Relaxed structures: Fm-3m TaC(100) on P4/nmm HfSiS(001)

5 cells of TaC(100) on 4 of HfSiS(001), with [031] along [100]; the film is strained by −0.2% and −0.2% in the plane and +0.3% along its normal. The learned potential PET-MAD placed the film on the substrate, for up to three pairs of terminations. DFT then relaxed up to 6 Å on each side of the interface, with the rest of the substrate held and the rest of the film rigid, and the same atoms of each slab alone.

The interface (30 C, 16 Hf, 16 S, 16 Si and 30 Ta atoms), relaxed in r2SCAN+rVV10:
108
Lattice="7.0297 0 0 0 7.0297 0 0 0 43.2" pbc="T T F"
S 1.757 0.002 7.618
S 5.272 0.002 7.618
S 1.757 3.517 7.618
S 5.272 3.517 7.618
Hf 0 1.759 8.593
Hf 3.515 1.759 8.593
Hf 0 5.274 8.593
Hf 3.515 5.274 8.593
Si 3.511 0.001 10.705
Si 7.026 0.001 10.705
Si 1.756 1.758 10.706
Si 5.271 1.758 10.706
Si 3.511 3.516 10.705
Si 7.026 3.516 10.705
Si 1.756 5.273 10.706
Si 5.271 5.273 10.706
Hf 1.757 0 12.829
Hf 5.272 0 12.829
Hf 1.757 3.515 12.829
Hf 5.272 3.515 12.829
S 0 1.757 13.718
S 3.515 1.757 13.718
S 0 5.272 13.718
S 3.515 5.272 13.718
S 1.757 0 15.651
S 5.272 0 15.651
S 1.757 3.515 15.651
S 5.272 3.515 15.651
Hf 0 1.757 16.54
Hf 3.515 1.757 16.54
Hf 0 5.272 16.54
Hf 3.515 5.272 16.54
Si 3.514 0.006 18.687
Si 1.751 1.757 18.687
Si 5.267 1.76 18.698
Si 3.518 3.52 18.698
Si 7.027 3.509 18.698
Si 1.764 5.273 18.687
Si 5.278 5.269 18.698
Si 0 7.023 18.687
Hf 1.757 0 20.807
Hf 5.272 0 20.803
Hf 1.757 3.515 20.803
Hf 5.272 3.515 20.849
S 6.964 1.659 21.801
S 3.416 1.823 21.8
S 0.099 5.207 21.801
S 3.58 5.371 21.801
C 1.755 0.001 24.43
C 4.587 1.403 24.509
C 0.352 2.833 24.509
C 3.157 4.198 24.508
C 5.952 5.628 24.508
Ta 6.676 0.74 24.569
Ta 2.493 2.109 24.57
Ta 5.269 3.515 24.636
Ta 1.016 4.922 24.569
Ta 3.863 6.291 24.569
Ta 1.755 0.001 26.724
C 6.678 0.706 26.701
Ta 4.568 1.393 26.743
C 2.461 2.107 26.701
Ta 0.362 2.814 26.743
C 5.27 3.515 26.712
Ta 3.148 4.217 26.743
C 1.049 4.924 26.7
Ta 5.971 5.638 26.743
C 3.861 6.325 26.701
Ta 6.679 0.704 28.925
Ta 2.458 2.106 28.925
Ta 5.27 3.516 28.93
Ta 1.052 4.925 28.925
Ta 3.86 6.327 28.925
C 1.755 0.001 28.956
C 4.567 1.407 28.968
C 0.349 2.813 28.968
C 3.161 4.218 28.968
C 5.973 5.625 28.968
Ta 1.755 0.001 31.169
C 6.676 0.704 31.169
Ta 4.567 1.407 31.169
C 2.458 2.11 31.169
Ta 0.349 2.813 31.169
C 5.27 3.516 31.169
Ta 3.161 4.219 31.169
C 1.052 4.922 31.169
Ta 5.973 5.625 31.169
C 3.864 6.328 31.169
Ta 6.675 0.704 33.342
Ta 2.457 2.11 33.342
Ta 5.269 3.516 33.342
Ta 1.051 4.922 33.342
Ta 3.863 6.327 33.342
C 1.753 0.001 33.42
C 4.565 1.407 33.42
C 0.347 2.813 33.42
C 3.159 4.219 33.42
C 5.971 5.625 33.42
Ta 1.758 0.005 35.479
Ta 4.57 1.411 35.479
Ta 0.352 2.817 35.479
Ta 3.164 4.223 35.479
Ta 5.976 5.628 35.479
C 6.679 0.706 35.703
C 2.461 2.111 35.703
C 5.273 3.517 35.703
C 1.055 4.923 35.703
C 3.867 6.329 35.703

The strained slab of Fm-3m TaC(100) alone (30 C and 30 Ta atoms), relaxed in r2SCAN+rVV10:
60
Lattice="7.0297 0 0 0 7.0297 0 0 0 25.6" pbc="T T F"
C 1.753 0 7.188
C 4.565 1.406 7.188
C 0.347 2.812 7.188
C 3.159 4.218 7.188
C 5.971 5.624 7.188
Ta 6.674 0.703 7.372
Ta 2.456 2.109 7.372
Ta 5.268 3.515 7.372
Ta 1.05 4.921 7.372
Ta 3.862 6.327 7.372
C 6.674 0.703 9.434
C 2.456 2.109 9.434
C 5.268 3.515 9.434
C 1.05 4.921 9.434
C 3.862 6.327 9.434
Ta 1.753 0 9.507
Ta 4.565 1.406 9.507
Ta 0.347 2.812 9.507
Ta 3.159 4.218 9.507
Ta 5.971 5.624 9.507
C 1.753 0 11.712
Ta 6.674 0.704 11.658
C 4.565 1.406 11.712
Ta 2.455 2.109 11.658
C 0.347 2.812 11.712
Ta 5.268 3.515 11.658
C 3.159 4.218 11.712
Ta 1.05 4.921 11.658
C 5.971 5.624 11.712
Ta 3.861 6.327 11.658
Ta 1.753 0 13.911
C 6.674 0.703 13.911
Ta 4.565 1.406 13.911
C 2.456 2.109 13.911
Ta 0.347 2.812 13.911
C 5.268 3.515 13.911
Ta 3.159 4.218 13.911
C 1.05 4.921 13.911
Ta 5.971 5.624 13.911
C 3.862 6.327 13.911
Ta 6.673 0.703 16.084
Ta 2.455 2.109 16.084
Ta 5.267 3.515 16.084
Ta 1.049 4.921 16.084
Ta 3.861 6.327 16.084
C 1.751 0.001 16.162
C 4.563 1.407 16.162
C 0.346 2.813 16.162
C 3.158 4.218 16.162
C 5.969 5.624 16.162
Ta 1.756 0.004 18.221
Ta 4.568 1.41 18.221
Ta 0.35 2.816 18.221
Ta 3.162 4.222 18.221
Ta 5.974 5.628 18.221
C 6.677 0.705 18.445
C 2.459 2.111 18.445
C 5.271 3.517 18.445
C 1.053 4.923 18.445
C 3.865 6.329 18.445
